Relaxed surfaces of BaAl2Si3S10 (P4/mcc)

Miller indices refer to the conventional cell with roughly a = 7.7 Å, c = 28.5 Å. A slab's termination, or an adsorbate's site, needn't be the most stable one. Unless it was free, the lattice is the bulk crystal's, which may come from another functional.

A (110) slab (16 Al, 8 Ba, 80 S and 24 Si atoms), relaxed in r2SCAN+rVV10 with the first 24 atoms held:
128
Lattice="10.8519 0 0 0 28.4677 0 0 0 26.6519" pbc="T T F"
S 2.652 0 12.23
S 8.2 14.234 12.23
S 8.12 2.74 12.276
S 2.706 5.764 12.275
S 8.146 8.47 12.275
S 2.731 11.494 12.276
S 2.731 16.974 12.276
S 8.146 19.998 12.275
S 2.706 22.704 12.275
S 8.12 25.728 12.276
Ba 5.426 4.239 13.326
Ba 5.426 9.994 13.326
Ba 5.426 18.473 13.326
Ba 5.426 24.228 13.326
S 8.2 0 14.422
S 2.731 2.74 14.376
S 8.146 5.764 14.377
S 2.706 8.47 14.377
S 8.12 11.494 14.376
S 2.652 14.234 14.422
S 8.12 16.974 14.376
S 2.706 19.998 14.377
S 8.146 22.704 14.377
S 2.731 25.728 14.376
Ba 0.001 7.11 8.25
Ba 0.001 21.358 8.25
S 8.14 2.683 8.922
S 2.721 11.552 8.922
S 2.721 16.916 8.922
S 8.14 25.785 8.922
S 2.769 0 9.002
S 2.738 5.869 8.965
S 8.121 8.365 8.965
S 8.089 14.234 9.002
S 8.121 20.103 8.965
S 2.738 22.599 8.965
S 1.016 2.734 10.5
S 9.839 11.5 10.506
S 9.839 16.968 10.506
S 1.016 25.733 10.5
S 6.478 0 10.61
Si 2.673 1.405 10.613
Si 8.103 1.386 10.605
S 4.335 2.78 10.613
Al 2.629 4.243 10.585
Al 8.13 4.167 10.553
S 6.451 5.705 10.6
S 4.404 8.529 10.601
Al 8.226 9.991 10.585
Al 2.724 10.067 10.551
S 6.52 11.454 10.611
Si 2.754 12.848 10.605
Si 8.182 12.829 10.613
S 4.379 14.234 10.615
Si 2.754 15.62 10.605
Si 8.182 15.639 10.613
S 6.52 17.014 10.611
Al 2.724 18.401 10.551
Al 8.226 18.476 10.585
S 4.404 19.939 10.601
S 6.451 22.763 10.6
Al 2.629 24.225 10.585
Al 8.13 24.3 10.553
S 4.335 25.688 10.613
Si 2.673 27.063 10.613
Si 8.103 27.081 10.605
S 9.72 0 10.678
S 9.759 5.744 10.706
Si 8.068 7.074 10.69
Si 2.787 7.161 10.69
S 1.095 8.49 10.701
S 1.137 14.234 10.676
S 1.095 19.978 10.701
Si 2.787 21.307 10.69
Si 8.068 21.394 10.69
S 9.759 22.724 10.706
S 9.759 8.49 15.946
S 9.759 19.977 15.946
S 1.137 0 15.976
S 4.379 0 16.037
Si 2.754 1.386 16.047
Si 8.182 1.405 16.038
S 6.52 2.78 16.041
S 1.095 5.744 15.951
Si 2.787 7.073 15.962
Si 8.068 7.16 15.962
S 4.335 11.454 16.039
Si 2.673 12.829 16.039
Si 8.103 12.848 16.047
S 6.478 14.234 16.042
S 9.72 14.234 15.973
Si 2.673 15.639 16.039
Si 8.103 15.62 16.047
S 4.335 17.014 16.039
Si 8.068 21.308 15.962
Si 2.787 21.394 15.962
S 1.095 22.723 15.951
S 6.52 25.687 16.041
Si 2.754 27.082 16.047
Si 8.182 27.062 16.038
S 9.839 2.734 16.146
Al 2.724 4.167 16.101
Al 8.226 4.242 16.067
S 4.404 5.705 16.051
S 6.451 8.529 16.052
Al 2.629 9.991 16.067
Al 8.13 10.066 16.099
Al 8.13 18.401 16.099
Al 2.629 18.476 16.067
S 6.451 19.939 16.052
S 4.404 22.762 16.051
Al 8.226 24.225 16.067
Al 2.724 24.301 16.101
S 9.839 25.734 16.146
S 1.016 11.5 16.151
S 1.016 16.968 16.151
S 8.089 0 17.65
S 2.769 14.234 17.65
S 2.721 2.682 17.73
S 8.121 5.869 17.687
S 2.738 8.365 17.687
S 8.14 11.551 17.729
S 8.14 16.917 17.729
S 2.738 20.103 17.687
S 8.121 22.599 17.687
S 2.721 25.786 17.73
Ba 0.001 7.124 18.402
Ba 0.001 21.344 18.402

A (100) slab (16 Al, 8 Ba, 80 S and 24 Si atoms), relaxed in r2SCAN+rVV10 with the first 50 atoms held:
128
Lattice="7.6734 0 0 0 28.4677 0 0 0 29.6858" pbc="T T F"
S 5.026 2.74 11.763
S 2.648 11.494 11.763
S 2.648 16.974 11.763
S 5.026 25.728 11.763
Si 3.837 1.394 12.926
Ba 0 4.239 12.926
Al 3.837 4.255 12.926
Si 3.837 7.117 12.926
Ba 0 9.994 12.926
Al 3.837 9.979 12.926
Si 3.837 12.84 12.926
Si 3.837 15.628 12.926
Ba 0 18.473 12.926
Al 3.837 18.489 12.926
Si 3.837 21.351 12.926
Ba 0 24.228 12.926
Al 3.837 24.213 12.926
Si 3.837 27.073 12.926
S 4.937 0 14.112
S 2.648 2.74 14.089
S 5.007 5.764 14.106
S 2.666 8.47 14.106
S 5.026 11.494 14.089
S 2.736 14.234 14.112
S 5.026 16.974 14.089
S 2.666 19.998 14.106
S 5.007 22.704 14.106
S 2.648 25.728 14.089
S 6.51 2.74 15.573
S 1.18 5.764 15.592
S 6.493 8.47 15.592
S 1.163 11.494 15.573
S 1.163 16.974 15.573
S 6.493 19.998 15.592
S 1.18 22.704 15.592
S 6.51 25.728 15.573
S 1.187 0 15.662
S 6.487 14.234 15.662
Si 0 1.394 16.763
Al 0 4.255 16.763
Si 0 7.117 16.763
Al 0 9.979 16.763
Si 0 12.84 16.763
Si 0 15.628 16.763
Al 0 18.489 16.763
Si 0 21.351 16.763
Al 0 24.213 16.763
Si 0 27.073 16.763
S 6.487 0 17.863
S 1.187 14.234 17.863
S 6.651 2.66 8.026
S 1.022 11.574 8.026
S 1.022 16.894 8.026
S 6.651 25.808 8.026
S 1.25 5.859 8.079
S 6.423 8.375 8.079
S 6.423 20.093 8.079
S 1.25 22.608 8.079
S 1.351 0 8.241
S 6.322 14.234 8.241
Al 0.095 4.261 9.097
Al 7.578 9.973 9.097
Al 7.578 18.495 9.097
Al 0.095 24.206 9.097
Si 0 7.117 9.22
Si 0 21.351 9.22
Si 0.113 1.407 9.265
Si 7.56 12.827 9.265
Si 7.56 15.641 9.265
Si 0.113 27.06 9.265
S 6.669 0 10.448
S 1.269 2.805 10.43
S 6.541 5.691 10.397
S 1.132 8.543 10.397
S 6.405 11.429 10.43
S 1.004 14.234 10.448
S 6.405 17.039 10.43
S 1.132 19.925 10.397
S 6.541 22.777 10.397
S 1.269 25.662 10.43
S 2.706 0 11.788
S 2.649 5.772 11.79
S 5.025 8.461 11.79
S 4.967 14.234 11.788
S 5.025 20.006 11.79
S 2.649 22.695 11.79
S 1.144 2.741 18.013
S 6.514 5.762 17.997
S 1.159 8.472 17.997
S 6.53 11.493 18.013
S 6.53 16.975 18.013
S 1.159 19.996 17.997
S 6.514 22.706 17.997
S 1.144 25.727 18.013
S 2.631 0 19.544
S 2.653 5.76 19.496
S 5.021 8.474 19.496
S 5.042 14.234 19.544
S 5.021 19.994 19.496
S 2.653 22.707 19.496
S 4.991 2.687 19.571
S 2.683 11.547 19.571
S 2.683 16.92 19.571
S 4.991 25.781 19.571
Ba 7.651 4.224 20.45
Ba 0.022 10.01 20.45
Ba 0.022 18.458 20.45
Ba 7.651 24.244 20.45
Si 3.837 7.117 20.649
Si 3.837 21.351 20.649
Si 3.742 1.389 20.717
Al 3.818 4.252 20.665
Al 3.855 9.982 20.665
Si 3.932 12.845 20.717
Si 3.932 15.622 20.717
Al 3.855 18.486 20.665
Al 3.818 24.215 20.665
Si 3.742 27.079 20.717
S 5.037 5.765 21.832
S 2.637 8.469 21.832
S 2.637 19.998 21.832
S 5.037 22.703 21.832
S 2.571 2.785 21.854
S 5.103 11.449 21.854
S 5.103 17.018 21.854
S 2.571 25.683 21.854
S 4.804 0 21.958
S 2.87 14.234 21.958

A (210) slab (24 Al, 12 Ba, 120 S and 36 Si atoms), relaxed in r2SCAN+rVV10 with the first 74 atoms held:
192
Lattice="17.1583 0 0 0 28.4677 0 0 0 27.6787" pbc="T T F"
S 7.407 11.494 11.476
S 7.407 16.974 11.476
S 3.269 0 11.785
S 3.295 5.764 11.851
S 3.288 11.494 11.875
S 3.288 16.974 11.875
S 3.295 22.704 11.851
S 5.28 2.74 12.539
S 5.289 8.47 12.515
S 5.349 14.234 12.478
S 5.289 19.998 12.515
S 5.28 25.728 12.539
S 1.147 14.234 12.846
S 1.207 2.74 12.915
S 1.184 8.47 12.906
S 1.184 19.998 12.906
S 1.207 25.728 12.915
Si 6.863 1.394 13.047
Al 6.863 4.255 13.047
Si 6.863 7.117 13.047
Al 6.863 9.979 13.047
Si 6.863 12.84 13.047
Si 6.863 15.628 13.047
Al 6.863 18.489 13.047
Si 6.863 21.351 13.047
Al 6.863 24.213 13.047
Si 6.863 27.073 13.047
S 12.519 2.74 13.18
S 12.543 8.47 13.189
S 12.58 14.234 13.249
S 12.543 19.998 13.189
S 12.519 25.728 13.18
S 8.447 2.74 13.556
S 8.438 8.47 13.58
S 8.378 14.234 13.617
S 8.438 19.998 13.58
S 8.447 25.728 13.556
S 10.432 5.764 14.244
S 10.439 11.494 14.22
S 10.439 16.974 14.22
S 10.432 22.704 14.244
S 10.458 0 14.31
S 6.41 0 14.601
S 6.344 5.764 14.627
S 6.32 11.494 14.619
S 6.32 16.974 14.619
S 6.344 22.704 14.627
Si 12.011 1.394 14.763
Ba 3.432 4.239 14.763
Al 12.011 4.255 14.763
Si 12.011 7.117 14.763
Ba 3.432 9.994 14.763
Al 12.011 9.979 14.763
Si 12.011 12.84 14.763
Si 12.011 15.628 14.763
Ba 3.432 18.473 14.763
Al 12.011 18.489 14.763
Si 12.011 21.351 14.763
Ba 3.432 24.228 14.763
Al 12.011 24.213 14.763
Si 12.011 27.073 14.763
S 0.453 0 14.926
S 0.519 5.764 14.9
S 0.544 11.494 14.907
S 0.544 16.974 14.907
S 0.519 22.704 14.9
S 13.564 0 15.217
S 13.59 5.764 15.282
S 13.583 11.494 15.307
S 13.583 16.974 15.307
S 13.59 22.704 15.282
S 15.584 8.47 15.947
S 15.644 14.234 15.91
S 15.584 19.998 15.947
S 13.959 0.026 7.94
S 14.042 16.973 7.913
S 14.015 11.51 7.974
S 14.095 22.735 7.984
S 14.147 5.952 8.076
Ba 16.981 7.335 8.28
Ba 17.053 23.84 8.301
S 11.987 14.275 9.048
S 12.076 2.828 9.08
S 12.01 20.039 9.091
S 11.967 25.767 9.103
S 11.959 8.486 9.189
Si 13.665 1.447 9.533
Si 13.539 12.885 9.533
Si 13.563 15.673 9.5
Al 13.698 18.504 9.487
Si 13.574 27.123 9.524
Al 13.758 4.272 9.57
Al 13.58 10.073 9.593
Si 13.619 21.343 9.606
Al 13.569 24.247 9.568
S 2.192 2.71 9.716
Si 13.535 7.172 9.749
S 2.173 20.102 9.718
S 2.078 25.691 9.712
S 2.256 8.412 9.765
S 2.294 14.238 9.821
S 15.309 2.725 9.878
S 15.193 25.768 9.928
S 15.079 14.26 10.026
S 15.225 20.06 9.994
S 15.085 8.536 10.308
S 0.167 11.505 10.684
S 0.165 16.965 10.705
S 0.138 5.777 10.841
S 0.155 0.005 10.886
S 0.081 22.712 11.015
S 13.22 0.042 11.092
S 13.115 17.029 11.107
S 13.141 5.696 11.221
S 13.04 11.565 11.162
S 13.11 22.75 11.154
Si 1.721 1.412 11.318
Al 1.732 4.21 11.286
Al 1.678 10.024 11.319
Si 1.698 12.849 11.324
Si 1.692 15.645 11.33
Al 1.689 18.488 11.25
Si 1.694 27.083 11.349
Si 1.74 7.116 11.407
Ba 10.31 18.444 11.439
Si 1.73 21.317 11.367
Al 1.719 24.206 11.398
S 7.339 0.003 11.483
Ba 10.292 4.188 11.469
S 7.449 5.77 11.453
Ba 10.27 10.069 11.506
S 7.444 22.697 11.452
Ba 10.292 24.264 11.51
S 15.604 2.748 16.046
S 15.524 25.741 16.007
S 11.454 8.418 16.299
S 11.401 14.254 16.264
S 11.469 19.986 16.35
S 11.482 25.753 16.297
S 5.742 2.79 16.402
S 11.554 2.753 16.371
Si -0.001 7.185 16.442
S 5.758 25.669 16.401
Si 0.056 1.36 16.508
Al 0.071 4.272 16.499
S 5.661 8.543 16.501
Al 17.095 10.019 16.535
Si 0.011 12.821 16.509
S 5.514 14.234 16.528
Si 17.151 15.609 16.46
Al 0.031 18.488 16.459
S 5.671 19.914 16.501
Si 0.038 21.377 16.502
Al 17.051 24.19 16.526
Si 17.129 27.021 16.459
S 1.614 2.732 17.008
S 1.56 8.489 17.026
S 1.513 14.264 17.048
S 1.585 19.988 17.002
S 1.542 25.686 16.982
S 3.739 28.453 17.493
S 3.659 5.696 17.56
S 3.515 11.427 17.606
S 3.514 17.044 17.615
S 3.68 22.763 17.561
Si 5.279 1.398 17.983
Ba 13.872 4.361 17.987
S 16.618 5.786 18.049
S 16.525 16.99 18.022
Ba 13.875 18.621 17.98
Si 5.291 27.05 17.984
S 16.727 28.45 18.036
Al 5.338 4.261 18.117
Si 5.216 7.12 18.066
S 16.573 11.546 18.06
Si 5.074 12.821 18.088
Si 5.071 15.638 18.09
Si 5.234 21.346 18.065
S 16.599 22.629 18.071
Al 5.362 24.193 18.116
Al 5.17 9.977 18.217
Al 5.176 18.492 18.218
S 6.865 0.001 18.305
S 6.854 5.841 18.478
S 6.879 22.612 18.476
S 6.667 11.571 18.657
S 6.666 16.89 18.658
S 4.884 2.666 19.608
S 4.474 14.231 19.581
S 4.913 25.786 19.612
S 4.675 8.371 19.672
S 4.688 20.094 19.674

A (112) slab (24 Al, 12 Ba, 120 S and 36 Si atoms), relaxed in r2SCAN+rVV10:
192
Lattice="10.8519 0 0 0 30.4659 0 0 0 31.0101" pbc="T T F"
S 7.814 8.354 7.931
S 8.464 23.587 7.931
S 9.545 4.955 8.535
S 6.732 20.188 8.535
S 8.077 1.657 8.566
S 8.201 16.89 8.566
Si 7.938 3.643 8.677
Si 8.34 18.876 8.677
S 6.222 4.773 8.752
S 2.6 11.016 8.793
S 10.056 20.006 8.752
S 2.826 26.249 8.793
Al 7.797 6.404 8.984
Al 8.48 21.637 8.984
S 4.279 7.843 9.308
S 1.147 23.076 9.308
Al 2.624 6.393 9.381
Al 2.802 21.626 9.381
S 0.973 7.919 9.48
S 4.452 23.152 9.48
Ba 10.798 0.687 9.723
Ba 5.479 15.92 9.723
S 2.221 4.389 9.807
Si 2.685 9.149 9.843
S 3.205 19.622 9.807
Si 2.741 24.382 9.843
Si 7.963 9.059 9.916
S 7.889 13.565 9.873
Si 8.315 24.292 9.916
S 8.389 28.798 9.873
S 9.583 10.429 10.271
S 6.695 25.662 10.271
S 6.369 10.353 10.558
S 9.909 25.586 10.558
Si 2.677 11.775 10.783
Si 2.749 27.008 10.783
S 2.866 1.224 10.897
Si 7.984 11.683 10.913
S 2.56 16.457 10.897
Si 8.294 26.916 10.913
S 8.003 7.248 11.067
S 4.304 13.135 11.122
S 8.275 22.481 11.067
S 1.122 28.368 11.122
S 0.99 12.974 11.344
S 4.435 28.207 11.344
Ba 10.796 5.627 11.518
Ba 5.482 20.86 11.518
S 2.807 9.931 11.838
S 2.619 25.164 11.838
S 8.2 3.599 11.926
Al 2.621 14.432 11.86
S 8.078 18.832 11.926
Al 2.805 29.665 11.86
Al 8.089 14.327 11.971
Al 8.188 29.559 11.971
S 6.506 0.509 12.465
S 9.772 15.742 12.465
S 9.818 0.496 12.67
S 6.46 15.729 12.67
Si 2.783 1.85 12.947
Si 2.643 17.083 12.947
Si 8.13 1.768 13.039
S 2.723 6.538 12.959
S 8.141 12.323 12.96
Si 8.148 17.001 13.039
S 2.703 21.771 12.959
S 8.136 27.556 12.96
S 1.094 3.079 13.412
S 4.332 18.312 13.412
S 4.428 3.11 13.472
S 0.998 18.343 13.472
Al 2.738 4.517 13.935
Al 2.688 19.75 13.935
Al 8.132 4.482 14.01
S 8.141 9.03 13.989
S 2.68 15.199 13.974
Al 8.146 19.715 14.01
S 8.137 24.263 13.989
S 2.746 30.432 13.974
Ba 0.022 13.316 14.433
Ba 5.404 28.549 14.433
S 6.47 5.906 14.512
S 9.808 21.139 14.512
S 9.79 5.875 14.595
S 6.487 21.108 14.595
S 8.084 2.489 15.046
Si 2.716 7.174 14.998
Si 8.133 7.159 15.022
S 2.725 11.625 14.961
S 8.194 17.722 15.046
Si 2.71 22.407 14.998
Si 8.145 22.392 15.022
S 2.701 26.858 14.961
S 1.093 8.454 15.533
S 4.333 8.483 15.477
S 1.093 23.716 15.477
S 4.333 23.687 15.533
S 2.701 5.312 16.049
Si 2.71 9.763 16.012
Si 8.145 9.778 15.989
S 8.194 14.448 15.964
S 2.725 20.545 16.049
Si 2.716 24.996 16.012
Si 8.133 25.011 15.989
S 8.084 29.681 15.964
S 6.487 11.062 16.415
S 9.79 26.295 16.415
S 9.808 11.031 16.498
S 6.47 26.264 16.498
Ba 5.404 3.62 16.577
Ba 0.022 18.853 16.577
S 2.746 1.738 17.036
S 8.137 7.907 17.021
Al 8.146 12.455 17.001
S 2.68 16.971 17.036
S 8.141 23.14 17.021
Al 8.132 27.688 17.001
Al 2.688 12.42 17.076
Al 2.738 27.653 17.076
S 0.998 13.827 17.538
S 4.428 29.06 17.538
S 4.332 13.858 17.598
S 1.094 29.091 17.598
S 8.136 4.613 18.05
Si 8.148 15.169 17.971
S 8.141 19.846 18.05
Si 8.13 30.402 17.971
S 2.703 10.399 18.051
Si 2.643 15.087 18.063
S 2.723 25.632 18.051
Si 2.783 30.32 18.063
S 9.818 1.208 18.34
S 6.46 16.44 18.34
S 6.506 1.195 18.545
S 9.772 16.428 18.545
Al 8.188 2.61 19.039
Al 8.089 17.843 19.039
S 8.078 13.338 19.084
S 8.2 28.571 19.084
Al 2.805 2.505 19.151
S 2.619 7.006 19.172
Al 2.621 17.738 19.151
S 2.807 22.239 19.172
Ba 5.482 11.31 19.492
Ba 10.796 26.543 19.492
S 4.435 3.963 19.666
S 0.99 19.196 19.666
S 1.122 3.802 19.889
S 8.275 9.689 19.943
S 4.304 19.035 19.889
S 8.003 24.922 19.943
S 2.866 0.48 20.113
Si 8.294 5.254 20.097
S 2.56 15.713 20.113
Si 7.984 20.487 20.097
Si 2.749 5.162 20.227
Si 2.677 20.395 20.227
S 9.909 6.584 20.452
S 6.369 21.817 20.452
S 6.695 6.508 20.739
S 9.583 21.741 20.739
S 8.389 3.372 21.137
Si 8.315 7.878 21.094
S 7.889 18.605 21.137
Si 7.963 23.111 21.094
Si 2.741 7.788 21.168
S 3.205 12.548 21.204
Si 2.685 23.021 21.168
S 2.221 27.781 21.204
Ba 10.798 1.017 21.287
Ba 5.479 16.25 21.287
S 4.452 9.018 21.53
S 0.973 24.251 21.53
Al 2.802 10.544 21.63
Al 2.624 25.777 21.63
S 1.147 9.094 21.702
S 4.279 24.327 21.702
Al 8.48 10.533 22.027
Al 7.797 25.766 22.027
S 2.826 5.921 22.217
S 2.6 21.154 22.217
S 10.056 12.164 22.258
Si 8.34 13.294 22.334
S 6.222 27.397 22.258
Si 7.938 28.527 22.334
S 8.077 0.047 22.444
S 8.201 15.28 22.444
S 6.732 11.982 22.475
S 9.545 27.215 22.475
S 8.464 8.583 23.079
S 7.814 23.816 23.079

A (102) slab (16 Al, 8 Ba, 80 S and 24 Si atoms), relaxed in r2SCAN+rVV10 with the first 48 atoms held:
128
Lattice="7.6734 0 0 0 32.3409 0 0 0 29.4205" pbc="T T F"
Al 3.837 5.143 12.359
Ba 0 5.156 12.366
Ba 0 21.327 12.366
Al 3.837 21.313 12.359
S 1.18 0.167 12.706
S 2.666 3.254 12.682
S 6.493 16.337 12.706
S 5.007 19.425 12.682
Al 0 14.454 13.02
Al 0 30.624 13.02
S 4.937 9.451 13.334
S 6.51 12.556 13.348
S 2.736 25.621 13.334
S 1.163 28.726 13.348
Si 3.837 7.661 13.716
Si 3.837 23.831 13.716
S 6.493 2.549 13.99
S 1.18 18.719 13.99
S 5.026 5.924 14.101
S 2.648 22.095 14.101
Si 0 0.803 14.378
Si 0 16.973 14.378
S 2.648 11.851 14.654
S 5.026 28.022 14.654
S 1.18 15.227 14.766
S 6.493 31.397 14.766
Si 3.837 10.115 15.04
Si 3.837 26.286 15.04
S 1.163 5.22 15.408
S 2.736 8.325 15.422
S 6.51 21.39 15.408
S 4.937 24.495 15.422
Al 0 3.322 15.736
Al 0 19.492 15.736
S 1.18 1.438 16.05
S 5.007 14.522 16.074
S 6.493 17.609 16.05
S 2.666 30.692 16.074
Ba 0 12.62 16.39
Al 3.837 12.633 16.397
Ba 0 28.79 16.39
Al 3.837 28.803 16.397
S 5.026 10.748 16.702
S 2.648 26.918 16.702
S 6.487 7.589 16.787
S 1.187 23.76 16.787
Si 0 5.84 17.094
Si 0 22.01 17.094
S 3.107 11.919 7.953
S 2.48 15.506 7.992
S 4.566 28.09 7.953
S 5.193 31.676 7.992
S 1.189 8.863 8.617
Si 3.48 13.719 8.556
S 6.485 25.033 8.617
Si 4.194 29.889 8.556
S 2.705 1.985 9.287
Al 0.431 6.927 9.34
S 4.969 18.155 9.287
Al 7.242 23.097 9.34
S 0.944 4.904 9.424
S 6.729 21.074 9.424
Al 3.88 0.129 9.662
Al 3.793 16.3 9.662
Ba 0.032 0.298 9.793
Ba 7.641 16.469 9.793
S 4.981 14.397 9.886
S 2.692 30.568 9.886
S 6.47 11.23 9.992
S 1.203 27.4 9.992
Si 0.043 9.507 10.28
Si 7.631 25.677 10.28
S 5.002 4.366 10.581
S 2.671 20.537 10.581
S 6.574 7.763 10.763
S 1.099 23.934 10.763
Si 3.828 2.664 11.005
Si 3.846 18.835 11.005
S 1.072 13.749 11.176
S 6.602 29.919 11.176
S 5.014 0.9 11.421
S 2.66 17.071 11.421
Si 7.64 11.942 11.617
Si 0.034 28.113 11.617
S 1.225 10.263 11.913
S 6.449 26.433 11.913
S 2.658 7.027 12.055
S 5.016 23.197 12.055
S 5.019 0.751 17.325
S 2.654 16.921 17.325
S 6.536 4.065 17.525
S 1.138 20.235 17.525
Si 3.823 15.175 17.737
Si 3.85 31.346 17.737
S 1.181 10.046 17.99
S 6.493 26.217 17.99
S 2.656 13.432 18.147
S 5.018 29.602 18.147
Si 7.661 8.306 18.441
Si 0.012 24.477 18.441
S 1.187 6.546 18.712
S 6.487 22.716 18.712
S 2.673 3.383 18.808
S 5 19.554 18.808
Ba 0.032 1.393 19.071
Al 3.885 1.501 19.11
Ba 7.641 17.563 19.071
Al 3.789 17.671 19.11
S 6.634 12.723 19.411
S 1.04 28.894 19.411
S 4.956 15.79 19.451
S 2.717 31.961 19.451
Al 0.112 10.754 19.849
Al 7.561 26.925 19.849
Si 4.149 4.127 20.135
Si 3.525 20.297 20.135
S 6.613 8.912 20.173
S 1.06 25.082 20.173
Si 0.513 13.425 20.625
Si 7.16 29.596 20.625
S 4.513 5.952 20.667
S 3.161 22.122 20.667
S 5.136 2.366 20.779
S 2.537 18.537 20.779
S 0.941 15.32 21.048
S 6.732 31.491 21.048
S 1.422 11.76 21.414
S 6.251 27.931 21.414
